Relaxed structures from a DFT study of an O vacancy holding one H in amorphous In-Zn oxide (In:Zn = 2:1)

They can include metastable forms and reference structures, such as a clean host or a free molecule. Learned potentials proposed many of the starting structures, and made any amorphous part.

A periodic cell (HIn48O95Zn24, charge +1), relaxed in r2SCAN:
168
Lattice="13.0532 0 0 0 13.0532 0 0 0 13.0532" pbc="T T T"
O 9.871 8.884 0.212
Zn 4.507 4.563 0.339
O 0.184 7.821 0.305
O 6.705 3.674 0.442
In 0.951 12.189 0.368
Zn 10.237 10.813 0.461
O 5.218 6.336 0.55
O 4.737 11.459 0.607
O 5.243 1.009 0.666
Zn 6.556 10.555 0.743
In 11.073 0.719 0.822
O 9.247 12.702 0.785
O 11.99 11.798 0.86
O 12.564 4.945 1.003
O 2.638 5.432 1.046
In 7.379 5.529 1.008
Zn 3.426 7.191 0.958
O 2.49 0.532 1.101
O 12.965 1.527 1.207
O 9.431 4.673 1.203
O 7.949 7.456 1.645
O 3.369 8.981 1.567
O 4.013 3.178 1.744
Zn 5.9 2.519 1.805
In 0.047 6.925 2.134
In 4.241 12.927 2.146
Zn 7.973 13.05 2.15
Zn 8.865 3.058 2.314
In 12.394 3.272 2.27
Zn 9.696 8.405 2.289
O 10.56 2.062 2.378
O 7.124 11.222 2.371
O 1.225 11.531 2.412
O 10.27 10.349 2.518
O 11.092 7.139 2.707
In 1.052 0.724 2.824
O 7.424 1.796 2.753
In 12.281 10.797 2.841
Zn 10.215 5.486 2.878
In 2.695 4.335 2.954
O 6.441 5.459 3.034
O 0.465 8.905 3.027
In 2.499 9.932 3.153
In 6.682 7.547 3.325
O 1.117 2.901 3.437
O 1.274 5.859 3.465
O 3.996 11.467 3.602
O 11.628 4.393 3.807
Zn 5.736 10.604 3.797
O 12.293 12.986 3.763
O 8.989 4.29 3.872
O 8.396 8.769 3.901
O 9.027 12.957 3.9
In 8.791 10.866 3.969
Zn 10.648 0.962 4.101
O 2.518 0.746 4.232
O 5.268 8.76 4.28
O 5.27 0.9 4.366
In 7.321 0.787 4.884
In 7.28 4.837 4.871
O 6.956 11.574 4.897
O 3.527 3.983 4.972
In 0.024 5.236 5.045
O 12.087 10.332 4.976
In 0.34 8.664 5.122
O 2.262 9.515 5.178
Zn 4.814 2.556 5.346
Zn 10.238 3.714 5.285
O 6.973 6.856 5.426
Zn 12.777 12.193 5.442
In 1.809 2.266 5.504
In 3.799 12.715 5.48
O 10.045 1.836 5.742
O 6.684 3.017 5.876
In 8.556 8.241 5.906
O 0.519 6.925 6.098
O 9.13 10.406 6.134
In 5.278 8.022 6.279
O 1.195 4.082 6.4
O 11.566 4.643 6.418
O 1.425 12.169 6.382
O 3.542 1.542 6.649
O 0.092 1.668 6.623
O 8.763 4.869 6.585
O 10.399 7.818 6.612
O 4.946 11.582 6.773
O 7.821 0.167 6.942
In 2.975 5.033 6.877
In 11.092 10.029 6.852
In 7.16 11.107 6.875
In 2.095 10.296 7.125
O 11.512 12.271 7.052
O 4.668 6.264 7.329
O 6.986 8.92 7.253
In 9.952 0.57 7.425
O 0.194 9.366 7.382
In 10.37 5.91 7.597
O 3.911 9.088 7.644
In 12.562 3.336 7.732
In 7.788 3.482 7.695
In 0.336 0.098 7.982
Zn 0.566 7.36 8.029
O 2.11 6.171 8.45
O 3.599 3.754 8.604
O 8.855 2.022 8.672
In 4.63 10.863 8.716
O 2.728 11.561 8.722
H 5.412 1.054 8.788
In 3.634 1.654 8.771
O 10.902 4.186 8.948
Zn 5.182 5.03 8.878
O 11.941 6.774 8.87
Zn 7.497 7.958 8.949
O 10.886 9.805 8.885
In 7.299 0.447 9.018
O 6.703 11.374 8.992
O 8.975 6.684 9.131
In 3.53 7.636 9.132
O 1.692 1.13 9.321
O 11.846 1.371 9.338
O 6.629 3.953 9.319
O 0.615 3.838 9.447
Zn 12.942 9.783 9.416
O 9.26 12.63 9.416
O 1.691 8.65 9.601
O 0.083 11.714 9.556
O 5.736 8.249 9.848
Zn 9.501 10.765 9.809
In 10.525 8.015 9.951
In 2.472 4.701 10.197
In 10.225 2.684 10.296
In 12.253 5.279 10.336
O 4.23 5.989 10.318
O 8.524 9.14 10.274
In 2.032 12.319 10.521
In 11.635 12.678 10.675
Zn 8.813 5.632 10.818
In 6.662 10.026 10.788
In 0.375 2.245 10.857
O 4.677 10.892 10.882
O 12.261 8.753 10.992
O 3.657 0.621 11.139
O 6.999 1.05 11.068
O 8.733 3.772 11.253
O 1.047 5.905 11.288
In 6.702 3.203 11.406
In 1.199 8.03 11.546
O 11.798 3.576 11.597
O 10.698 6.326 11.562
O 10.27 11.373 11.561
O 0.385 0.299 11.709
O 4.609 3.453 11.739
In 5.444 7.147 11.697
O 10.449 1.122 11.812
In 8.732 12.927 11.796
O 1.876 3.278 11.947
O 7.497 6.458 11.98
O 3.339 8.026 12.023
In 5.363 12.763 11.985
O 1.886 10.894 12.103
O 7.164 11.596 12.127
O 6.332 9.008 12.64
Zn 11.457 8.015 12.682
In 3.676 9.965 12.707
In 3.393 2.029 12.832
Zn 8.163 8.146 12.81
Zn 10.825 4.729 12.93
Zn 1.131 4.857 12.981

A periodic cell (HIn48O95Zn24, charge +1), relaxed in HSE06:
168
Lattice="13.0532 0 0 0 13.0532 0 0 0 13.0532" pbc="T T T"
O 9.881 8.873 0.209
O 0.185 7.778 0.303
Zn 4.507 4.565 0.363
Zn 10.249 10.8 0.448
In 0.924 12.234 0.366
O 6.743 3.659 0.475
O 5.223 6.337 0.538
O 4.752 11.417 0.512
O 5.23 0.969 0.634
Zn 6.574 10.55 0.692
In 11.058 0.708 0.818
O 9.245 12.68 0.751
O 11.987 11.798 0.865
O 12.573 4.891 1.01
In 7.378 5.528 1.029
Zn 3.443 7.203 0.964
O 2.475 0.548 1.077
O 2.646 5.433 1.071
O 9.428 4.664 1.21
O 12.956 1.472 1.252
O 3.352 9.014 1.561
O 4.011 3.166 1.738
O 7.951 7.452 1.653
Zn 5.898 2.474 1.789
In 4.193 12.814 1.982
In 0.048 6.924 2.141
Zn 7.983 13.007 2.127
Zn 8.849 3.045 2.327
In 12.408 3.238 2.28
Zn 9.722 8.384 2.282
O 7.121 11.182 2.348
O 10.554 2.049 2.359
O 1.228 11.548 2.399
O 10.288 10.332 2.525
O 7.422 1.742 2.748
O 11.105 7.103 2.705
In 1.071 0.706 2.858
Zn 10.233 5.441 2.879
In 12.281 10.814 2.851
In 2.695 4.313 2.961
O 0.457 8.924 3.026
O 6.47 5.485 3.058
In 2.485 9.956 3.138
In 6.711 7.548 3.344
O 1.133 2.873 3.44
O 1.256 5.834 3.449
O 4.024 11.514 3.551
O 11.636 4.343 3.816
Zn 5.737 10.59 3.77
O 12.298 12.968 3.772
O 8.976 4.274 3.891
O 8.424 8.745 3.913
O 9.043 12.902 3.876
In 8.8 10.826 3.96
Zn 10.642 0.947 4.075
O 2.49 0.722 4.305
O 5.292 8.749 4.288
O 5.356 0.991 4.537
In 7.366 0.703 4.868
In 7.298 4.871 4.903
O 6.967 11.541 4.885
O 3.518 4.012 4.978
In 0.017 5.23 5.029
O 12.068 10.324 4.992
In 0.347 8.696 5.116
O 2.247 9.576 5.156
Zn 10.226 3.703 5.31
In 1.797 2.257 5.537
Zn 4.841 2.634 5.465
O 6.99 6.875 5.45
Zn 12.724 12.194 5.474
In 3.902 12.787 5.455
O 10.002 1.811 5.71
In 8.558 8.251 5.919
O 6.613 3.235 6.029
O 0.46 6.942 6.046
O 9.125 10.4 6.132
In 5.287 8.026 6.285
O 1.199 4.096 6.385
O 11.572 4.656 6.414
O 1.327 12.179 6.449
O 8.805 4.887 6.611
O 10.381 7.837 6.648
O 3.521 1.569 6.681
O 0.075 1.698 6.659
O 4.931 11.573 6.745
O 7.815 0.149 6.933
In 2.981 5.038 6.864
In 11.082 10.027 6.859
In 7.153 11.098 6.867
In 2.089 10.345 7.107
O 11.456 12.287 7.079
O 4.649 6.285 7.327
O 6.984 8.926 7.252
In 9.91 0.585 7.41
O 0.227 9.355 7.39
In 10.387 5.92 7.596
O 3.904 9.098 7.632
In 12.575 3.378 7.723
In 7.792 3.573 7.766
In 0.283 0.12 8.01
Zn 0.544 7.354 7.981
O 2.098 6.188 8.411
O 3.586 3.77 8.612
O 8.834 2.036 8.65
In 4.621 10.868 8.693
O 2.731 11.557 8.727
H 5.403 1.085 8.787
In 3.613 1.673 8.781
O 10.91 4.171 8.942
Zn 5.158 5.044 8.9
O 11.945 6.757 8.871
Zn 7.51 7.957 8.949
O 10.908 9.805 8.882
In 7.286 0.455 9.003
O 6.676 11.384 8.962
O 8.997 6.688 9.143
In 3.515 7.644 9.104
O 1.683 1.136 9.327
O 11.845 1.357 9.375
O 0.608 3.848 9.439
O 6.649 4.048 9.385
Zn 12.971 9.783 9.426
O 9.213 12.643 9.432
O 0.082 11.723 9.576
O 1.714 8.648 9.651
O 5.743 8.223 9.847
Zn 9.526 10.777 9.798
In 10.537 8.017 9.926
In 2.438 4.734 10.165
O 8.527 9.161 10.241
In 10.234 2.669 10.287
In 12.23 5.267 10.338
O 4.182 6.015 10.318
In 2.027 12.336 10.508
In 11.657 12.691 10.706
In 0.381 2.26 10.848
Zn 8.815 5.625 10.828
In 6.658 10.013 10.757
O 4.682 10.872 10.848
O 12.261 8.721 10.982
O 3.668 0.624 11.117
O 7 1.056 11.053
O 8.752 3.752 11.242
O 1.023 5.881 11.285
In 6.728 3.207 11.436
In 1.189 7.98 11.546
O 10.293 11.383 11.543
O 11.802 3.561 11.582
O 10.704 6.309 11.562
O 0.387 0.329 11.71
In 5.448 7.141 11.691
O 10.441 1.12 11.822
O 4.653 3.444 11.774
In 8.739 12.918 11.762
O 1.898 3.277 11.922
In 5.374 12.755 11.918
O 7.492 6.434 11.994
O 3.324 8.016 12.052
O 1.898 10.967 12.116
O 7.166 11.598 12.075
O 6.363 8.994 12.602
Zn 11.456 7.981 12.667
In 3.637 9.956 12.662
In 3.412 2.036 12.805
Zn 8.168 8.122 12.818
Zn 10.834 4.708 12.939
Zn 1.15 4.845 12.99

A periodic cell (HIn48O95Zn24, charge -1), relaxed in r2SCAN:
168
Lattice="13.0532 0 0 0 13.0532 0 0 0 13.0532" pbc="T T T"
O 9.864 8.915 0.182
Zn 4.524 4.568 0.31
O 0.19 7.875 0.334
In 0.952 12.184 0.373
O 6.712 3.709 0.461
O 5.211 6.347 0.535
Zn 10.24 10.838 0.461
O 5.278 1.023 0.746
Zn 6.563 10.554 0.729
O 4.739 11.457 0.684
In 11.074 0.751 0.782
O 9.236 12.743 0.792
Zn 3.419 7.195 0.91
O 11.976 11.832 0.879
O 12.546 4.987 0.988
O 2.633 5.446 1.014
In 7.417 5.569 0.975
O 2.471 0.533 1.186
O 12.948 1.578 1.189
O 9.434 4.688 1.218
O 3.337 8.976 1.499
O 7.911 7.525 1.565
O 4.01 3.202 1.736
Zn 5.913 2.558 1.829
In 0.018 6.935 2.141
Zn 7.948 0.001 2.152
In 12.368 3.32 2.249
Zn 9.662 8.437 2.233
In 4.254 12.965 2.23
Zn 8.874 3.079 2.341
O 10.561 2.067 2.376
O 7.122 11.209 2.382
O 1.194 11.51 2.401
O 10.248 10.375 2.512
O 11.052 7.17 2.654
In 1.005 0.743 2.806
O 7.436 1.817 2.765
In 12.263 10.785 2.846
In 2.671 4.364 2.921
Zn 10.215 5.511 2.894
O 6.508 5.454 3.017
O 0.439 8.889 3.051
In 2.476 9.92 3.092
In 6.714 7.541 3.3
O 1.093 2.927 3.413
O 1.271 5.884 3.461
O 3.967 11.431 3.604
O 11.647 4.445 3.807
Zn 5.698 10.562 3.8
O 12.315 12.965 3.793
O 9.02 4.309 3.9
O 8.413 8.771 3.88
O 8.998 12.948 3.901
In 8.758 10.866 3.983
Zn 10.656 0.922 4.066
O 2.48 0.752 4.192
O 5.236 0.838 4.26
O 5.286 8.704 4.261
In 7.298 0.789 4.886
O 3.51 3.964 4.885
In 7.297 4.824 4.899
O 6.888 11.544 4.934
O 12.091 10.346 4.971
In 0.045 5.26 5.068
O 2.263 9.586 5.11
Zn 4.811 2.54 5.223
In 0.382 8.706 5.175
Zn 10.242 3.7 5.311
O 7.058 6.852 5.389
Zn 12.902 12.144 5.447
In 3.703 12.691 5.448
In 1.817 2.31 5.457
O 10.129 1.818 5.696
O 6.69 2.942 5.738
In 8.59 8.255 5.894
O 0.53 6.941 6.121
O 9.132 10.398 6.136
In 5.3 7.88 6.267
O 1.237 4.111 6.413
O 11.583 4.619 6.422
O 1.551 12.152 6.421
O 3.564 1.596 6.539
O 0.15 1.673 6.632
O 10.425 7.775 6.575
O 8.726 4.754 6.661
O 4.701 11.455 6.788
O 7.901 0.117 6.888
In 3.067 4.992 6.878
In 11.118 10.034 6.851
In 7.075 11.063 6.902
O 11.582 12.264 7.032
O 4.936 5.918 7.1
In 2.36 10.229 7.114
O 6.992 8.895 7.229
O 0.264 9.43 7.348
In 10.02 0.569 7.368
O 3.782 8.676 7.434
In 10.372 5.883 7.597
In 7.637 3.387 7.74
In 12.601 3.332 7.751
In 0.384 0.082 7.979
Zn 0.658 7.353 8.053
H 6.379 2.01 8.321
O 2.252 6.161 8.444
O 9.033 2.072 8.623
O 3.706 3.72 8.636
In 3.706 1.626 8.687
In 4.56 12.036 8.835
Zn 5.248 5.081 8.878
O 11.981 6.782 8.851
Zn 7.497 8.008 8.94
O 10.853 9.762 8.871
O 2.677 11.203 8.928
In 7.445 0.549 8.974
O 10.964 4.236 8.968
O 6.692 11.532 8.957
O 8.989 6.735 9.101
O 1.711 1.086 9.34
O 11.903 1.422 9.333
In 3.535 7.762 9.269
O 0.672 3.85 9.45
Zn 12.963 9.787 9.359
O 9.37 12.629 9.386
O 6.894 4.378 9.502
O 1.593 8.554 9.586
O 0.027 11.723 9.553
O 5.72 8.241 9.83
Zn 9.499 10.744 9.831
In 10.56 7.974 9.973
In 2.521 4.722 10.179
In 10.277 2.72 10.286
In 12.302 5.306 10.348
O 4.266 5.997 10.326
O 8.437 9.185 10.298
Zn 8.454 5.492 10.516
In 1.962 12.286 10.558
In 11.578 12.707 10.625
In 6.528 10.102 10.672
In 0.424 2.232 10.845
O 4.667 11.059 10.898
O 12.249 8.825 11.002
O 7.005 1.072 11.051
O 8.802 3.774 11.335
O 1.093 5.942 11.288
O 3.485 0.503 11.457
In 6.733 3.2 11.452
O 11.836 3.586 11.6
O 10.809 6.38 11.584
In 1.171 8.09 11.574
O 10.244 11.393 11.573
O 0.326 0.287 11.73
In 5.471 7.167 11.691
O 10.421 1.137 11.793
O 4.636 3.402 11.756
In 8.709 12.929 11.81
O 7.512 6.467 11.937
O 3.359 8.097 11.909
O 1.884 3.299 11.963
O 1.818 10.816 12.131
O 7.146 11.607 12.118
In 5.344 12.8 12.078
O 6.3 9.051 12.568
Zn 11.459 8.015 12.687
Zn 8.167 8.207 12.679
In 3.694 10.019 12.675
Zn 10.734 4.768 12.843
In 3.353 2.038 12.908
Zn 1.103 4.87 12.96

A periodic cell (HIn48O95Zn24, charge -1), relaxed in HSE06:
168
Lattice="13.0532 0 0 0 13.0532 0 0 0 13.0532" pbc="T T T"
O 9.872 8.916 0.181
Zn 4.513 4.576 0.318
O 0.202 7.842 0.321
In 0.934 12.201 0.379
O 6.755 3.699 0.472
O 5.218 6.348 0.516
Zn 10.24 10.844 0.474
O 4.743 11.442 0.628
O 5.274 0.996 0.742
Zn 6.564 10.569 0.716
In 11.048 0.75 0.793
O 9.215 12.74 0.776
Zn 3.436 7.214 0.911
O 11.97 11.848 0.898
O 12.555 4.956 0.991
O 2.64 5.454 1.033
In 7.414 5.574 0.971
O 2.457 0.542 1.182
O 12.923 1.56 1.221
O 9.435 4.696 1.205
O 3.326 9.004 1.506
O 7.911 7.523 1.568
O 4 3.2 1.722
Zn 5.908 2.543 1.806
Zn 7.94 0.001 2.15
In 0.02 6.955 2.143
In 4.228 12.894 2.126
Zn 9.676 8.431 2.223
Zn 8.856 3.085 2.339
In 12.369 3.308 2.259
O 10.545 2.066 2.37
O 7.091 11.205 2.404
O 1.175 11.529 2.399
O 10.245 10.379 2.529
O 11.062 7.159 2.642
In 0.992 0.738 2.812
O 7.421 1.808 2.778
In 2.665 4.36 2.921
Zn 10.231 5.493 2.875
In 12.249 10.808 2.87
O 6.537 5.462 3.023
O 0.418 8.916 3.052
In 2.448 9.944 3.073
In 6.736 7.531 3.309
O 1.095 2.93 3.41
O 1.255 5.883 3.439
O 3.963 11.464 3.566
O 11.657 4.434 3.808
O 12.297 12.961 3.801
O 9.026 4.31 3.902
O 8.425 8.759 3.887
Zn 5.664 10.556 3.854
O 8.96 12.924 3.917
In 8.723 10.848 3.965
Zn 10.623 0.912 4.052
O 2.417 0.763 4.226
O 5.253 0.857 4.348
O 5.314 8.678 4.272
In 7.287 0.766 4.906
O 3.524 4.006 4.87
In 7.318 4.822 4.902
O 12.085 10.351 4.992
O 6.868 11.498 5.011
In 0.042 5.283 5.051
O 2.255 9.633 5.081
In 0.402 8.746 5.18
Zn 4.813 2.578 5.255
Zn 10.257 3.703 5.307
O 7.08 6.839 5.396
In 3.703 12.76 5.411
In 1.773 2.314 5.468
Zn 12.859 12.162 5.476
O 10.134 1.821 5.684
O 6.695 2.983 5.779
In 8.614 8.227 5.883
O 0.496 6.971 6.08
O 9.178 10.373 6.119
In 5.33 7.875 6.27
O 1.242 4.134 6.382
O 11.592 4.645 6.414
O 3.523 1.651 6.536
O 1.471 12.181 6.466
O 10.419 7.767 6.608
O 0.129 1.704 6.678
O 8.743 4.756 6.675
O 4.433 11.421 6.751
O 7.947 0.107 6.889
In 3.088 4.978 6.857
In 11.148 10.022 6.875
In 7.27 11.031 6.939
O 4.93 5.931 7.115
In 2.436 10.306 7.068
O 11.539 12.278 7.075
O 7.039 8.879 7.224
In 10.023 0.608 7.365
O 3.788 8.664 7.39
O 0.284 9.432 7.357
In 10.373 5.872 7.601
In 7.664 3.389 7.749
In 12.618 3.384 7.735
In 0.351 0.094 8.011
Zn 0.666 7.359 8.017
H 6.393 1.978 8.31
O 2.254 6.146 8.399
O 9.047 2.06 8.618
O 3.694 3.714 8.637
In 3.681 1.62 8.668
O 12.005 6.744 8.838
In 4.526 12.027 8.787
Zn 5.237 5.068 8.89
O 10.851 9.753 8.879
O 6.633 11.53 8.885
In 7.422 0.546 8.971
O 10.976 4.213 8.958
Zn 7.516 8.014 8.958
O 2.664 11.167 8.967
O 9.019 6.74 9.124
In 3.546 7.741 9.199
O 1.703 1.089 9.349
O 11.894 1.388 9.385
O 0.671 3.846 9.441
Zn 13.042 9.799 9.363
O 6.887 4.355 9.485
O 9.26 12.619 9.479
O 1.628 8.507 9.602
O 0.031 11.732 9.584
O 5.709 8.235 9.824
In 10.622 7.952 9.935
Zn 9.532 10.732 9.879
In 2.503 4.737 10.14
In 10.29 2.704 10.29
In 12.296 5.283 10.344
O 4.241 6.011 10.316
O 8.4 9.215 10.299
Zn 8.453 5.488 10.525
In 1.98 12.303 10.562
In 6.508 10.106 10.662
In 11.621 12.712 10.687
In 0.433 2.238 10.839
O 4.673 11.068 10.881
O 6.991 1.071 11.05
O 12.285 8.8 10.978
O 8.795 3.75 11.297
O 1.087 5.907 11.277
O 3.501 0.512 11.46
In 6.745 3.187 11.466
O 11.842 3.577 11.586
O 10.834 6.379 11.57
In 1.185 8.026 11.563
O 10.294 11.397 11.59
O 0.349 0.31 11.747
In 5.462 7.178 11.682
O 10.421 1.135 11.817
O 4.669 3.396 11.784
In 8.721 12.917 11.774
O 1.898 3.292 11.949
O 7.499 6.463 11.933
O 3.349 8.089 11.961
In 5.356 12.806 12.037
O 1.831 10.869 12.148
O 7.149 11.612 12.097
O 6.307 9.052 12.554
Zn 11.471 8.026 12.665
Zn 8.164 8.205 12.674
In 3.672 10.02 12.655
In 3.363 2.042 12.895
Zn 10.776 4.784 12.86
Zn 1.124 4.858 12.966

A periodic cell (HIn48O95Zn24, charge +1), relaxed in r2SCAN:
168
Lattice="13.0532 0 0 0 13.0532 0 0 0 13.0532" pbc="T T T"
O 9.893 8.89 0.199
O 0.211 7.838 0.282
Zn 4.384 4.621 0.356
In 0.978 12.17 0.371
Zn 10.233 10.832 0.451
O 7.024 3.527 0.602
O 5.23 6.325 0.558
O 4.738 11.47 0.707
In 11.04 0.746 0.81
O 5.232 1.023 0.758
Zn 6.551 10.547 0.799
O 11.991 11.838 0.846
O 9.228 12.707 0.76
O 12.563 4.989 0.981
O 2.61 5.461 1.037
In 7.366 5.53 1.004
Zn 3.417 7.214 0.975
O 2.467 0.552 1.134
O 12.91 1.61 1.17
O 9.473 4.764 1.194
O 7.96 7.456 1.638
O 3.383 8.99 1.611
O 4.009 3.227 1.776
Zn 5.883 2.549 1.854
Zn 7.978 0.019 2.143
In 0.03 6.942 2.111
Zn 8.762 3.093 2.2
In 12.312 3.325 2.244
Zn 9.714 8.41 2.274
In 4.214 12.981 2.256
O 10.478 2.083 2.354
O 7.102 11.227 2.436
O 1.2 11.553 2.425
O 10.258 10.365 2.508
In 0.969 0.789 2.77
O 7.378 1.762 2.842
O 11.101 7.168 2.768
Zn 10.186 5.518 2.886
In 12.256 10.845 2.851
In 2.654 4.369 2.958
O 6.418 5.46 3.027
O 0.44 8.93 3.013
In 2.45 9.93 3.16
In 6.691 7.54 3.314
O 1.054 2.968 3.421
O 1.268 5.913 3.47
O 3.93 11.444 3.673
O 8.956 4.272 3.831
O 11.595 4.425 3.806
Zn 5.692 10.601 3.834
O 12.255 13.026 3.761
O 8.41 8.751 3.899
O 8.989 12.92 3.924
In 8.754 10.844 3.959
O 2.463 0.83 4.133
Zn 10.577 0.99 4.084
O 5.18 0.813 4.335
O 5.27 8.736 4.279
In 7.245 0.712 4.872
In 7.263 4.798 4.855
O 3.519 3.97 4.964
In 0.001 5.263 5.033
O 12.11 10.387 4.988
O 6.911 11.473 5.016
In 0.3 8.673 5.098
O 2.222 9.527 5.199
Zn 4.792 2.497 5.33
Zn 10.202 3.708 5.266
O 7.002 6.829 5.412
In 3.521 12.696 5.434
In 1.789 2.329 5.464
Zn 12.743 12.277 5.467
O 10.069 1.834 5.765
O 6.629 3.014 5.892
In 8.601 8.197 5.888
O 0.459 6.954 6.094
O 9.195 10.387 6.118
In 5.339 7.981 6.259
O 1.187 4.121 6.39
O 11.551 4.635 6.399
O 1.468 12.172 6.366
O 3.51 1.523 6.603
O 0.116 1.663 6.607
O 8.754 4.835 6.576
O 10.431 7.808 6.619
O 7.786 0.167 6.936
In 3.024 4.986 6.872
In 11.132 10.05 6.868
O 4.869 11.839 6.881
In 7.359 11.065 6.971
O 11.52 12.302 7.095
O 7.041 8.896 7.244
In 2.059 10.257 7.163
H 5.125 12.699 7.261
O 4.689 6.28 7.369
O 0.164 9.375 7.413
In 9.9 0.577 7.452
In 10.364 5.891 7.589
O 3.967 9.11 7.566
In 12.562 3.341 7.702
In 7.759 3.472 7.711
In 0.38 0.146 8.015
Zn 0.565 7.346 8.023
O 2.116 6.143 8.4
O 3.661 3.745 8.596
In 3.862 1.605 8.747
O 8.85 2.027 8.694
In 4.632 10.706 8.831
O 2.756 11.453 8.756
O 10.917 4.177 8.937
Zn 5.22 4.995 8.947
O 11.942 6.767 8.856
O 10.872 9.821 8.895
In 7.086 0.542 9.015
In 3.567 7.586 9.038
Zn 7.495 7.97 8.966
O 6.642 11.317 8.974
O 8.974 6.693 9.112
O 1.817 1.118 9.311
O 11.904 1.354 9.363
O 0.625 3.83 9.417
O 6.748 4.058 9.414
Zn 12.946 9.804 9.424
O 9.071 12.62 9.421
O 1.752 8.618 9.547
O 0.134 11.726 9.558
O 5.711 8.301 9.841
Zn 9.496 10.79 9.805
In 10.536 8.013 9.936
In 2.462 4.706 10.142
In 10.259 2.679 10.29
In 12.259 5.28 10.321
O 4.221 5.993 10.327
O 8.529 9.141 10.288
In 2.101 12.336 10.528
In 11.712 12.675 10.727
In 0.442 2.246 10.838
Zn 8.781 5.625 10.769
In 6.697 10.042 10.847
O 12.307 8.753 10.961
O 4.699 10.888 10.971
O 6.996 1.067 11.145
O 3.671 0.589 11.272
O 8.828 3.793 11.316
O 1.058 5.916 11.253
In 6.806 3.201 11.524
O 10.706 6.359 11.527
In 1.244 8.039 11.518
O 10.3 11.383 11.537
O 11.842 3.585 11.588
O 0.449 0.312 11.721
In 5.426 7.168 11.702
In 8.736 12.933 11.737
O 10.468 1.116 11.791
O 1.941 3.309 11.923
O 4.741 3.459 11.883
O 7.477 6.447 11.965
O 3.353 8.039 12.077
O 1.896 10.875 12.1
In 5.39 12.775 12.09
O 7.182 11.595 12.186
Zn 11.486 8.032 12.652
O 6.352 8.998 12.675
Zn 8.188 8.124 12.803
In 3.689 9.988 12.761
In 3.418 2.032 12.873
Zn 10.802 4.747 12.879
Zn 1.112 4.865 12.945
